Relaxed surfaces of Bi8IrIn3SbTa3O28 (P1)

Miller indices refer to the conventional cell with roughly a = 7.6 Å, b = 7.7 Å, c = 10.7 Å, alpha = 90.0°, beta = 90.4°, gamma = 89.9°. A slab's termination, or an adsorbate's site, needn't be the most stable one. Unless it was free, the lattice is the bulk crystal's, which may come from another functional.

A (011) slab (16 Bi, 6 In, 2 Ir, 56 O, 2 Sb and 6 Ta atoms), relaxed in r2SCAN with the first 36 atoms held:
88
Lattice="7.579 0 0 0.0787 13.1925 0 0 0 27.2988" pbc="T T F"
Ir 1.933 12.318 11.699
Ta 0.089 2.357 11.823
In 5.696 5.696 11.753
In 1.957 5.768 11.832
Ta 3.862 8.995 11.826
In 5.75 12.378 11.798
Bi 4.127 2.591 11.864
Bi 0.331 9.308 11.913
O 1.324 1.014 12.094
O 6.094 1.243 12.187
O 3.829 4.817 12.23
O 5.132 7.718 12.223
O 2.309 7.883 12.166
O 0.107 11.488 12.188
O 0.086 3.083 13.622
O 3.816 9.788 13.559
O 2.452 12.192 13.676
O 6.252 5.63 13.844
O 1.578 5.492 13.943
O 5.31 12.195 13.859
O 3.766 2.481 14.623
O 0.067 9.084 14.657
Ta 3.808 11.39 14.748
Sb 0.052 4.662 14.848
Bi 5.927 7.658 15.025
Bi 2.004 1.217 15.085
Bi 5.723 1.591 15.201
Bi 3.525 4.646 15.154
Bi 2.034 8.273 15.238
Bi 7.316 11.214 15.242
O 1.512 3.747 15.91
O 6.216 3.674 15.852
O 2.527 10.286 15.9
O 5.331 10.546 15.861
O 7.573 0.402 16.02
O 3.907 6.958 15.962
O 4.337 6.904 7.172
O 1.372 0.554 7.491
O 6.044 1.387 7.835
O 7.568 4.66 8.534
O 2.034 8.106 8.493
O 3.604 11.162 8.55
Sb 7.492 0.405 8.682
Bi 5.735 3.355 8.779
Ta 3.659 7.017 8.785
Bi 1.647 10.17 8.779
Bi 3.363 0.127 8.878
Bi 1.82 3.631 9.01
Bi 7.303 6.754 8.997
Bi 5.52 10.256 9.032
O 2.533 5.606 9.502
O 6.28 12.39 9.529
O 3.821 2.547 9.743
O 5.285 6.124 9.653
O 0.063 2.016 9.767
O 4.215 8.596 9.793
O 7.425 9.198 9.846
O 1.487 12.62 9.768
O 0.072 6.41 11.046
O 2.203 10.291 11.026
O 6.048 3.595 11.077
O 1.399 3.736 11.119
O 5.146 10.448 11.137
O 3.76 13.114 11.061
O 3.59 12.993 15.912
O 7.485 6.321 15.953
O 5.117 1.615 17.228
O 2.097 1.602 17.333
O 5.993 8.068 17.323
O 1.44 8.155 17.268
O 3.626 4.326 17.359
O 7.587 10.819 17.43
Ir 1.7 3.588 17.846
In 5.604 10.177 17.946
In 5.641 3.626 17.954
In 1.989 10.226 17.984
Bi 4.13 7.001 18.121
Ta 3.786 0.318 18.162
Bi 0.279 0.492 18.169
Ta 0.058 6.864 18.153
O 7.536 2.761 18.423
O 1.269 5.445 18.439
O 5.975 5.661 18.37
O 2.234 12.332 18.369
O 3.794 9.303 18.505
O 5.127 12.154 18.453
O 3.807 1.347 19.584
O 0.051 7.893 19.582

A (011) slab (16 Bi, 6 In, 2 Ir, 56 O, 2 Sb and 6 Ta atoms), relaxed in r2SCAN with the first 38 atoms held:
88
Lattice="7.579 0 0 0.0787 13.1925 0 0 0 26.0672" pbc="T T F"
O 0.074 4.657 11.028
O 3.851 11.247 10.994
Ta 3.815 6.963 11.119
Sb 0.058 0.236 11.219
Bi 5.934 3.231 11.396
Bi 3.532 0.219 11.525
Bi 2.089 9.983 11.455
Bi 2.04 3.846 11.609
Bi 7.323 6.787 11.613
Bi 5.808 10.357 11.572
O 5.338 6.12 12.232
O 6.301 12.44 12.223
O 3.914 2.531 12.333
O 2.533 5.859 12.271
O 1.597 12.513 12.281
O 7.485 1.877 12.378
O 3.619 8.549 12.363
O 0.08 9.168 12.391
O 1.411 3.704 13.698
O 0.041 6.403 13.732
O 5.209 10.33 13.676
O 3.785 13.093 13.719
O 6.076 3.608 13.751
O 2.267 10.347 13.769
Ir 1.933 12.318 14.296
Ta 0.089 2.357 14.42
In 5.696 5.696 14.35
In 1.957 5.768 14.429
Ta 3.862 8.995 14.423
In 5.75 12.378 14.395
Bi 4.127 2.591 14.462
Bi 0.331 9.308 14.51
O 1.324 1.014 14.691
O 6.094 1.243 14.785
O 3.829 4.817 14.828
O 5.132 7.718 14.82
O 2.309 7.883 14.763
O 0.107 11.488 14.785
O 4.859 6.028 7.466
O 1.317 12.436 7.521
O 6.115 12.424 7.647
O 7.562 2.177 7.674
O 7.529 7.242 7.669
O 2.1 5.84 7.915
O 3.546 8.848 7.874
Bi 4.08 11.028 7.899
In 5.657 1.277 8.15
Bi 0.372 4.386 8.116
In 5.525 7.915 8.087
O 5.958 10.002 8.121
In 1.829 1.217 8.152
O 4.98 3.304 8.236
O 2.262 3.382 8.183
Ir 1.657 7.844 8.178
Ta 7.622 11.306 8.248
O 3.733 0.475 8.274
Ta 3.8 4.766 8.293
O 1.064 9.742 8.363
O 2.547 7.704 9.95
O 3.896 5.168 10.113
O 0.099 11.749 10.094
O 6.212 1.18 10.232
O 5.36 7.662 10.182
O 1.557 1.033 10.278
O 3.929 9.929 16.013
O 7.482 2.999 16.266
O 2.464 12.227 16.255
O 1.497 5.285 16.407
O 6.302 5.635 16.419
O 5.455 12.165 16.457
O 4.022 2.414 16.879
O 0.285 8.528 17.141
Bi 2.086 0.824 17.438
Bi 7.226 11.331 17.386
Bi 6.035 7.498 17.513
Bi 5.87 1.745 17.62
Sb 7.604 4.634 17.623
Bi 3.26 4.827 17.571
Ta 3.88 11.183 17.585
O 0.149 0.029 18.086
O 3.204 6.954 18.102
O 2.547 10.079 18.345
O 6.222 3.636 18.526
O 5.416 10.533 18.463
O 3.561 12.844 18.513
O 1.577 3.963 18.589
O 7.374 6.296 18.682
Bi 1.678 8.167 18.78

A (100) slab (16 Bi, 6 In, 2 Ir, 56 O, 2 Sb and 6 Ta atoms), relaxed in r2SCAN with the first 32 atoms held:
88
Lattice="7.6395 0 0 -0.0047 10.7524 0 0 0 29.0188" pbc="T T F"
O 2.243 3.836 11.649
Bi 4.013 5.019 11.873
O 7.274 1.04 12.849
O 0.212 9.001 12.905
O 3.558 9.091 13.009
O 4.239 0.842 13.051
In 5.72 2.411 13.423
In 1.984 7.744 13.437
Bi 6.151 7.755 13.492
Bi 1.883 2.707 13.66
O 4.022 3.763 13.812
O 3.493 6.289 13.85
O 7.385 3.673 13.99
O 0.249 6.43 13.977
Bi 4.115 10.676 15.029
O 1.898 4.368 15.225
O 5.624 1.461 15.339
O 2.408 1.318 15.368
Sb 0.002 5.032 15.38
Ta 3.84 5.158 15.415
O 5.728 5.609 15.417
O 1.784 8.68 15.38
O 6.128 9.184 15.354
Bi 0.297 10.295 15.616
O 4.031 3.631 16.725
O 3.282 6.399 16.66
O 7.383 3.819 16.896
O 0.336 6.382 16.851
Ir 1.865 7.706 17.199
Bi 2.41 2.3 17.343
In 5.822 2.368 17.263
Bi 5.836 7.962 17.354
O 2.711 4.902 6.864
Bi 4.34 0.3 7.127
O 5.705 5.693 7.625
O 5.426 1.892 7.722
Sb 0.012 5.179 7.709
O 1.786 8.635 7.874
Ta 3.936 5.172 8.108
O 5.633 9.724 8.126
Bi 0.49 10.313 8.055
O 2.46 0.742 8.162
O 7.416 3.899 9.17
O 0.41 6.467 9.211
O 3.414 6.572 9.206
O 3.91 3.705 9.293
Ir 1.884 7.809 9.63
Bi 5.553 8.177 9.643
In 5.866 2.419 9.692
Bi 2.345 2.177 9.849
O 0.345 9.126 9.94
O 7.414 0.928 9.994
O 3.431 8.983 10.188
O 4.157 1.176 10.394
Bi 0.193 5.33 11.244
O 5.732 9.757 11.3
O 1.925 0.167 11.507
O 5.686 3.452 11.545
O 6.165 6.738 11.507
O 1.841 6.828 11.461
Ta 3.813 10.334 11.581
Ta 0.014 10.518 11.566
O 0.299 9.001 17.536
O 7.285 0.793 17.57
O 4.098 1 17.681
O 3.312 8.98 17.704
O 2.051 6.75 18.868
O 5.665 9.643 18.878
O 1.859 0.239 19.095
O 5.85 3.499 19.072
Ta 3.771 10.287 19.179
Ta 0.005 10.48 19.167
O 5.903 6.701 19.287
O 2.193 3.531 19.476
Bi 0.082 4.724 19.474
Bi 3.911 5.198 19.566
O 0.264 8.897 20.338
O 4.093 1.073 20.417
O 6.992 0.773 20.499
O 3.302 9.17 20.566
In 1.952 7.585 20.796
In 5.811 2.44 20.877
Bi 6.255 7.691 21.104
Bi 2.451 2.362 21.21
O 7.626 3.458 21.174
O 3.586 6.386 21.231
O 0.242 6.415 21.34
O 4.142 3.59 21.449

A (101) slab (16 Bi, 6 In, 2 Ir, 56 O, 2 Sb and 6 Ta atoms), relaxed in r2SCAN with the first 37 atoms held:
88
Lattice="7.6395 0 0 0.0018 13.2041 0 0 0 27.2165" pbc="T T F"
O 0.255 1.71 11.416
O 4.124 8.289 11.474
Ta 3.824 6.269 11.608
In 1.99 3.095 11.727
Bi 6.158 3.073 11.779
Ta 0.055 6.45 11.799
Bi 2.418 9.599 11.801
In 5.831 9.701 11.775
Sb 0.01 12.963 11.762
Ta 3.848 13.046 11.864
O 0.218 4.43 12.013
O 1.927 6.767 11.971
O 5.734 0.21 12.123
O 4.039 11.044 12.06
O 3.565 4.444 12.15
O 7.392 11.1 12.308
O 3.288 0.144 13.595
O 4.241 6.469 13.622
O 7.276 6.748 13.57
O 0.343 0.02 13.742
O 1.791 2.747 13.857
O 5.603 9.434 13.883
O 6.135 3.174 14.124
O 2.245 9.726 14.192
Bi 4.121 4.582 14.714
Bi 0.247 11.102 14.702
Ir 1.872 0.904 14.787
In 5.722 7.541 14.827
Bi 0.304 3.934 14.976
Bi 5.843 1.025 15.06
Bi 4.015 10.566 15.055
Bi 1.885 7.647 15.19
O 6.199 12.15 15.742
O 1.851 12.247 15.734
O 0.299 1.771 15.812
O 2.41 5.529 15.792
O 5.625 5.664 15.851
O 4.327 11.024 7.499
O 0.21 4.706 7.711
O 5.661 0.872 8.049
O 1.725 7.242 8.072
O 6.14 7.603 8.114
O 2.111 1.025 8.323
Bi 0.219 2.525 8.368
Bi 4.172 9.174 8.438
Bi 5.969 5.523 8.687
In 5.63 12.104 8.719
Ir 1.72 5.455 8.798
Bi 3.991 1.878 8.932
Bi 0.209 8.566 8.858
Bi 1.959 12.168 8.985
O 6.288 3.329 9.609
O 1.772 3.545 9.563
O 0.19 6.153 9.704
O 2.52 9.968 9.665
O 5.679 10.108 9.668
O 3.361 5.894 9.772
O 7.398 12.561 9.838
O 3.948 12.837 9.799
O 5.738 5.977 11.119
O 7.391 8.291 11.108
O 3.554 1.714 11.222
O 1.9 12.554 11.263
O 3.372 1.751 15.872
O 4.005 8.46 15.851
O 7.42 8.291 16.041
O 5.687 1.524 17.237
O 7.345 3.88 17.236
O 1.988 7.878 17.405
O 3.471 10.539 17.357
Ta 3.675 1.945 17.675
O 0.375 10.624 17.692
In 2.047 12.027 17.804
O 4.177 3.895 17.919
In 5.87 5.286 17.877
Bi 6.293 11.889 17.936
Bi 2.454 5.458 17.997
Sb 7.624 8.458 18.002
Ta 7.58 2.103 18.058
Ta 3.833 8.708 18.109
O 0.273 0.065 18.206
O 1.896 2.441 18.185
O 5.737 9.149 18.208
O 4.192 6.654 18.261
O 3.496 0.218 18.388
O 7.393 6.551 18.447
O 6.872 2.511 19.599
O 3.119 9.06 19.661

A (01-1) slab (16 Bi, 6 In, 2 Ir, 56 O, 2 Sb and 6 Ta atoms), relaxed in r2SCAN with the first 36 atoms held:
88
Lattice="7.579 0 0 0.0918 13.187 0 0 0 26.2603" pbc="T T F"
Bi 6.026 5.373 11.052
Ta 0.181 2.229 11.221
Bi 2.187 11.961 11.218
Ta 3.96 8.833 11.262
Bi 4.219 2.267 11.456
Bi 0.429 8.854 11.586
Bi 5.906 11.973 11.61
Bi 2.132 5.374 11.703
O 6.168 3.272 12.183
O 1.503 3.354 12.256
O 0.166 6.189 12.277
O 2.365 9.896 12.323
O 5.307 9.978 12.277
O 3.949 12.813 12.26
O 0.177 0.769 12.5
O 3.915 7.457 12.581
O 3.92 2.654 13.679
O 0.205 9.311 13.735
O 2.625 5.411 13.821
O 6.4 12.045 13.791
O 1.695 12.014 13.879
O 5.43 5.534 14.055
Sb 0.143 0.131 14.394
In 2.049 3.343 14.446
In 5.788 3.394 14.352
Ir 2.032 10.046 14.358
In 5.848 9.973 14.447
Bi 7.415 6.338 14.481
Ta 3.906 6.862 14.485
Bi 3.709 13.023 14.479
O 0.133 4.211 14.816
O 1.669 1.259 14.88
O 2.55 8.138 14.89
O 3.883 10.847 14.9
O 6.343 1.397 14.977
O 5.408 7.966 14.953
O 4.024 7.118 7.488
O 2.642 10.003 7.539
O 4.891 12.554 7.565
O 0.097 0.351 7.79
O 1.539 3 7.818
O 6.048 3.242 7.761
O 0.238 8.472 7.979
Bi 0.153 10.633 8.076
In 5.757 1.161 8.174
Bi 3.676 4.003 8.165
Sb 0.079 4.413 8.172
In 2.212 7.705 8.151
In 5.773 7.812 8.221
O 5.56 10.009 8.151
Ir 1.778 1.1 8.323
Ta 3.916 11.142 8.3
O 1.703 5.601 8.386
O 3.746 1.877 8.616
O 6.421 5.863 8.838
O 2.493 12.433 8.91
O 7.599 3.98 10.121
O 1.647 1.53 10.209
O 2.424 8.236 10.238
O 0.262 10.66 10.235
O 3.886 10.73 10.227
O 6.269 1.377 10.274
O 4.002 4.182 10.32
O 5.317 8.032 10.282
O 7.623 12.603 16.199
O 3.935 6.28 16.338
O 1.522 10.109 16.272
O 5.084 3.622 16.355
O 2.314 3.862 16.4
O 6.155 10.261 16.483
O 7.388 6.29 16.747
O 3.734 0.034 16.827
Bi 6.395 0.912 17.346
Bi 1.865 8.074 17.341
Bi 4.355 10.951 17.447
Bi 0.597 4.38 17.572
Bi 5.492 7.241 17.618
Ta 0.267 10.969 17.643
Ta 3.879 4.292 17.657
O 0.739 1.679 17.927
O 3.74 8.812 17.945
O 2.242 5.364 18.393
O 1.665 11.901 18.423
O 6.346 12.028 18.388
Bi 2.543 0.78 18.524
O 0.38 9.314 18.507
O 3.717 2.746 18.648
O 5.105 5.435 18.618

A (01-1) slab (16 Bi, 6 In, 2 Ir, 56 O, 2 Sb and 6 Ta atoms), relaxed in r2SCAN with the first 36 atoms held:
88
Lattice="7.579 0 0 0.0918 13.187 0 0 0 26.2603" pbc="T T F"
Bi 6.026 5.373 11.052
Ta 0.181 2.229 11.221
Bi 2.187 11.961 11.218
Ta 3.96 8.833 11.262
Bi 4.219 2.267 11.456
Bi 0.429 8.854 11.586
Bi 5.906 11.973 11.61
Bi 2.132 5.374 11.703
O 6.168 3.272 12.183
O 1.503 3.354 12.256
O 0.166 6.189 12.277
O 2.365 9.896 12.323
O 5.307 9.978 12.277
O 3.949 12.813 12.26
O 0.177 0.769 12.5
O 3.915 7.457 12.581
O 3.92 2.654 13.679
O 0.205 9.311 13.735
O 2.625 5.411 13.821
O 6.4 12.045 13.791
O 1.695 12.014 13.879
O 5.43 5.534 14.055
Sb 0.143 0.131 14.394
In 2.049 3.343 14.446
In 5.788 3.394 14.352
Ir 2.032 10.046 14.358
In 5.848 9.973 14.447
Bi 7.415 6.338 14.481
Ta 3.906 6.862 14.485
Bi 3.709 13.023 14.479
O 0.133 4.211 14.816
O 1.669 1.259 14.88
O 2.55 8.138 14.89
O 3.883 10.847 14.9
O 6.343 1.397 14.977
O 5.408 7.966 14.953
O 4.006 7.15 7.457
O 2.596 10.053 7.555
O 4.886 12.56 7.581
O 0.115 0.376 7.777
O 1.546 2.961 7.834
O 5.969 3.215 7.816
O 0.242 8.45 7.985
Sb 0.067 4.437 8.123
O 5.545 9.993 8.131
Bi 0.199 10.598 8.065
In 5.751 1.156 8.201
Bi 3.689 3.968 8.192
In 2.196 7.628 8.194
In 5.76 7.8 8.216
Ta 3.932 11.129 8.302
Ir 1.776 1.091 8.351
O 1.735 5.58 8.576
O 3.726 1.847 8.685
O 6.397 5.877 8.877
O 2.512 12.444 8.955
O 7.56 3.942 10.096
O 1.657 1.491 10.245
O 0.279 10.647 10.228
O 3.894 10.727 10.232
O 6.271 1.327 10.299
O 5.312 8.047 10.278
O 2.411 8.245 10.255
O 4.012 4.175 10.351
O 7.619 12.6 16.2
O 3.938 6.287 16.344
O 1.517 10.11 16.258
O 5.09 3.624 16.368
O 2.313 3.876 16.4
O 6.152 10.257 16.484
O 3.741 0.03 16.84
O 7.387 6.294 16.755
Bi 6.395 0.914 17.338
Bi 1.871 8.049 17.351
Bi 4.361 10.955 17.459
Bi 0.595 4.394 17.571
Bi 5.491 7.251 17.622
Ta 0.265 10.964 17.64
Ta 3.877 4.308 17.652
O 0.737 1.677 17.921
O 3.735 8.808 17.965
O 2.234 5.413 18.374
O 1.662 11.899 18.416
O 6.342 12.014 18.39
Bi 2.54 0.787 18.526
O 0.386 9.305 18.498
O 5.098 5.446 18.623
O 3.682 2.77 18.652

A (112) slab (24 Bi, 9 In, 3 Ir, 84 O, 3 Sb and 9 Ta atoms), relaxed in r2SCAN with the first 44 atoms held:
132
Lattice="10.7659 0 0 -0.0288 15.2539 0 0 0 25.0861" pbc="T T F"
O 1.935 15.158 11.241
O 10.073 3.475 11.349
O 1.928 7.541 11.283
O 3.63 3.479 11.388
O 3.586 11.126 11.435
O 6.146 14.94 11.44
O 9.997 11.273 11.453
In 2.812 13.117 11.503
Ta 2.797 1.736 11.564
Bi 8.591 1.899 11.643
In 2.815 5.483 11.553
O 6.237 7.258 11.592
Ta 2.723 9.371 11.602
Bi 8.51 9.482 11.583
Bi 7.981 5.671 11.804
O 9.659 7.293 11.761
Bi 8.132 13.211 11.76
O 9.754 14.927 11.755
O 7.144 3.573 11.95
O 7.144 11.231 11.898
O 4.157 1.076 12.725
O 1.458 9.91 12.83
O 1.606 2.201 12.894
O 4.066 8.747 12.857
O 1.308 12.912 13.048
O 4.239 13.499 13.018
O 1.336 5.363 13.09
O 4.19 5.915 13.165
Ta 5.48 14.951 13.226
Ir 0.079 11.275 13.322
In 0.106 3.663 13.38
Sb 5.447 7.401 13.381
O 9.449 2.083 13.632
Bi 5.761 3.284 13.643
Bi -0.001 7.136 13.587
O 9.526 9.672 13.552
Bi 5.733 11.016 13.607
O 9.495 12.81 13.631
Bi 0.095 14.682 13.569
O 9.399 5.276 13.687
O 6.989 13.681 13.682
O 6.624 1.298 13.845
O 6.9 6.061 13.775
O 6.618 8.968 13.78
O 7.758 3.837 7.222
O 7.845 11.458 7.21
O 8.344 14.895 7.218
O 8.37 7.339 7.334
O 4.945 7.002 7.553
O 4.582 0.023 7.687
O 0.997 3.526 7.702
Bi 3.302 13.512 7.712
In 8.046 1.735 7.812
Bi 3.335 5.75 7.766
O 0.731 11.122 7.781
Bi 2.952 1.751 7.912
In 8.087 9.393 7.852
Bi 2.404 9.647 7.926
O 4.263 3.517 8.019
Ta 8.123 5.539 7.963
Ta 8.051 13.187 7.958
O 3.915 11.204 8.112
O 1.782 14.942 8.126
O 1.908 7.413 8.247
O 9.672 5.122 8.866
O 9.628 2.149 9.044
O 6.641 13.512 9.062
O 6.617 1.501 9.249
O 6.579 9.195 9.19
O 9.445 12.828 9.178
Ta 0.236 3.516 9.331
O 6.99 5.732 9.386
O 9.47 9.844 9.35
In 5.419 7.441 9.546
Ir 5.386 15.122 9.526
Sb 0.049 11.284 9.575
Bi 0.449 7.093 9.748
O 4.044 13.539 9.726
Bi 0.403 14.891 9.746
Bi 5.345 3.392 9.792
O 4.041 5.789 9.829
Bi 5.174 10.948 9.758
O 4.117 1.389 9.855
O 1.596 2.174 9.9
O 3.973 9.066 9.923
O 1.467 9.901 9.973
O 1.188 12.823 10.038
O 1.222 5.115 10.081
O 7.346 3.718 15.116
O 7.341 11.368 15.059
O 4.522 14.927 15.09
O 4.546 7.429 15.216
O 0.907 11.201 15.201
O 9.048 14.945 15.155
Ta 8.159 5.527 15.34
O 9.104 7.334 15.328
In 8.237 9.314 15.329
Ta 8.184 13.19 15.334
In 8.245 1.657 15.366
O 1.048 3.513 15.376
Bi 3.177 5.337 15.373
Bi 3.21 13.121 15.421
O 4.276 10.813 15.583
O 4.253 3.173 15.665
Bi 2.696 9.042 15.713
Bi 2.639 1.495 15.961
O 1.541 6.903 16.056
O 1.558 14.53 16.204
O 9.704 12.693 16.425
O 9.668 5.004 16.495
O 6.981 6.132 16.59
O 7.092 13.742 16.687
O 6.663 1.419 16.806
O 6.644 9.047 16.77
Ir 5.488 7.352 16.906
O 9.434 9.984 16.919
Ta 0.222 10.968 16.911
O 9.426 2.259 17.027
O 4.426 5.619 17.037
In 5.412 14.928 17.014
Sb 0.16 3.384 17.068
O 4.287 13.177 17.226
Bi 5.397 2.997 17.437
Bi 0.012 6.675 17.42
O 4.072 8.769 17.377
O 1.444 9.614 17.369
Bi 5.298 10.562 17.41
O 4.108 1.265 17.606
O 1.431 2.049 17.638
Bi 0.031 14.196 17.56
O 0.795 4.822 18.186
O 0.777 12.341 18.169

A (010) slab (16 Bi, 6 In, 2 Ir, 56 O, 2 Sb and 6 Ta atoms), relaxed in r2SCAN with the first 36 atoms held:
88
Lattice="7.579 0 0 0.0853 10.7521 0 0 0 28.8168" pbc="T T F"
In 5.756 2.907 11.475
O 3.999 6.829 11.732
Bi 2.126 8.32 11.903
O 0.159 9.318 11.899
O 1.409 4.227 12.776
O 2.458 1.667 12.899
O 6.179 4.359 12.985
O 5.316 1.564 13.05
Ta 3.815 0.393 13.309
Ta 0.174 5.478 13.333
Bi 4.212 5.645 13.502
O 6.161 6.886 13.512
O 1.496 6.994 13.524
O 2.619 9.578 13.608
Bi 7.408 10.716 13.609
O 5.423 9.813 13.727
O 3.914 7.248 15.09
O 0.126 9.176 15.114
O 3.619 0.966 15.241
O 0.171 5.028 15.22
In 5.781 8.241 15.209
Bi 2.089 2.66 15.332
In 2.043 8.254 15.315
O 0.08 1.454 15.622
Bi 5.808 2.897 15.643
O 3.851 3.958 15.687
O 5.217 9.617 16.763
O 2.395 9.785 16.813
O 1.663 6.807 16.876
O 6.337 6.976 16.876
Sb 0.137 5.606 17.134
Ta 3.862 0.136 17.179
O 5.209 1.657 17.343
Bi 0.331 0.341 17.431
O 6.301 4.219 17.38
Bi 3.611 5.415 17.374
O 3.904 7.809 7.227
O 0.136 8.791 7.219
O 3.681 0.876 7.731
Bi 2.293 2.53 7.732
O 7.505 4.762 7.665
In 5.823 8.259 7.673
In 2.028 8.345 7.839
Bi 6.066 3.1 7.923
O 0.19 1.712 8.149
O 3.904 3.906 8.164
O 1.663 6.701 9.141
O 6.285 6.908 9.273
O 5.331 9.581 9.271
O 2.36 9.801 9.344
Sb 0.122 5.527 9.438
Ta 3.961 0.183 9.493
Bi 3.613 5.363 9.678
Bi 0.272 0.422 9.79
O 5.342 1.56 9.834
O 2.346 1.668 9.85
O 6.258 4.185 9.847
O 1.628 4.22 9.877
Bi 6.012 7.926 11.302
O 0.176 1.965 11.372
Ir 1.964 2.925 11.379
O 3.771 3.887 11.386
O 7.602 6.235 11.381
O 3.874 10.564 11.478
O 2.244 1.576 17.627
O 1.599 4.269 17.646
In 5.747 2.9 19.07
O 0.138 6.226 19.079
O 3.941 10.381 19.082
O 0.09 1.889 19.228
Ir 1.914 2.904 19.195
O 3.778 3.876 19.222
O 3.858 6.742 19.695
Bi 5.812 8.247 19.846
O 0.159 9.645 19.833
Bi 2.016 8.255 19.952
O 2.466 1.551 20.608
O 6.157 4.3 20.626
O 5.321 1.55 20.696
O 1.444 4.225 20.702
Ta 3.779 0.249 20.817
Ta 0.145 5.57 20.787
Bi 7.236 0.54 21.12
Bi 4.195 5.186 21.054
O 6.085 6.719 21.345
O 5.529 9.869 21.349
O 1.289 6.945 21.461
O 2.775 9.588 21.462

A (1-12) slab (24 Bi, 9 In, 3 Ir, 84 O, 3 Sb and 9 Ta atoms), relaxed in r2SCAN with the first 44 atoms held:
132
Lattice="10.7566 0 0 0.0222 15.2558 0 0 0 25.3981" pbc="T T F"
O 9.428 10.635 11.244
O 9.478 3.04 11.387
O 1.382 11.532 11.361
O 9.206 0.139 11.497
O 1.322 3.998 11.542
O 9.196 7.757 11.455
Bi 8.41 5.732 11.718
O 1.301 7.083 11.7
Bi 8.521 13.334 11.674
Bi 2.672 2.111 11.767
Bi 2.696 9.837 11.773
O 1.286 14.781 11.75
Ir 2.645 5.527 11.892
Ta 8.13 9.425 11.941
In 2.686 13.2 11.921
Ta 8.14 1.778 12.006
O 3.934 3.903 12.144
O 6.777 10.801 12.129
O 6.784 3.186 12.184
O 6.582 7.994 12.192
O 6.631 0.342 12.316
O 4.103 6.914 12.274
O 3.973 11.525 12.268
O 4.26 14.645 12.271
O 6.222 5.623 13.704
O 9.698 5.805 13.679
Ta 5.348 7.334 13.655
Bi 0.402 7.367 13.697
O 8.728 9.473 13.685
O 8.613 1.76 13.788
O 1.643 2.173 13.757
In 5.414 3.668 13.751
O 1.763 5.491 13.762
O 1.713 9.801 13.778
In 5.465 11.309 13.781
O 6.306 13.3 13.845
O 9.718 13.355 13.755
Bi 0.368 14.967 13.824
Sb 5.414 15.044 13.805
O 1.748 13.116 13.915
O 4.571 1.601 13.959
Bi 0.15 3.798 13.973
O 4.659 9.233 13.977
Bi 0.129 11.374 14.154
O 3.512 13.697 6.822
O 3.521 4.278 7.34
O 6.769 0.174 7.643
O 6.862 3.551 7.918
Bi 2.589 2.44 7.978
Bi 8.24 5.137 8.029
O 4.049 7.214 8.018
O 6.822 7.76 8.015
O 6.897 10.654 7.991
Bi 8.054 13.853 7.97
In 7.973 1.771 8.249
Bi 2.815 9.376 8.173
Ir 8.016 9.143 8.324
O 3.749 11.288 8.345
Ta 2.768 13.179 8.312
Ta 2.892 5.762 8.385
O 1.366 6.837 8.405
O 9.491 8.051 8.396
O 1.171 11.946 8.397
O 9.357 0.167 8.474
O 9.464 3.353 8.555
O 9.466 10.59 8.602
O 1.42 4.128 8.707
O 1.698 14.689 8.693
O 3.953 2.17 9.548
O 1.142 9.473 9.71
Bi 5.584 11.151 9.713
Ta 10.764 11.238 9.72
O 7.209 5.526 9.805
O 4.267 9.275 9.797
In 0.113 7.521 9.949
Bi 5.552 7.464 9.866
O 3.904 13.462 9.906
O 7.035 13.616 9.896
O 0.905 1.888 9.964
Sb 0.041 3.645 10.01
O 7.068 9.263 10.01
In 0.144 15.115 9.962
Bi 5.698 3.564 10.084
O 3.565 5.462 10.075
O 10.015 13.066 10.117
O 7.099 1.795 10.153
O 9.995 5.456 10.156
Bi 5.403 15.078 10.288
O 3.74 3.925 15.133
O 4.035 6.865 15.119
O 6.772 7.788 15.062
O 4.129 14.498 15.307
O 6.576 0.277 15.402
Bi 3.045 1.914 15.546
Bi 3.153 9.395 15.525
O 6.701 10.971 15.524
O 3.96 11.531 15.518
O 6.537 3.363 15.582
Bi 7.773 6.02 15.642
Ir 7.891 1.773 15.717
Ta 2.849 5.563 15.805
In 8.087 9.359 15.752
O 1.332 6.808 15.903
Bi 8.332 13.399 15.938
O 9.169 0.238 15.955
O 1.198 3.934 16.036
Ta 2.736 13.181 15.965
O 1.439 14.699 16.066
O 9.608 10.833 16.164
O 1.318 11.69 16.166
O 9.229 3.269 16.278
O 9.162 7.59 16.276
O 4.61 9.158 17.224
O 4.323 2.073 17.319
Bi 5.671 11.164 17.322
Ta 10.654 3.606 17.364
O 6.586 6.225 17.422
In 0.053 7.29 17.444
O 6.763 13.412 17.428
Bi 5.558 15.168 17.36
In 10.671 15.248 17.401
O 3.318 5.421 17.511
O 9.88 13.368 17.529
O 7.058 1.62 17.585
Bi 5.838 3.442 17.579
Sb 0.081 11.098 17.693
O 3.279 13.244 17.651
O 0.662 9.182 17.815
O 7.197 9.483 17.799
O 0.259 1.93 18.14
O 10.471 5.292 18.16
Bi 5.885 7.922 18.371
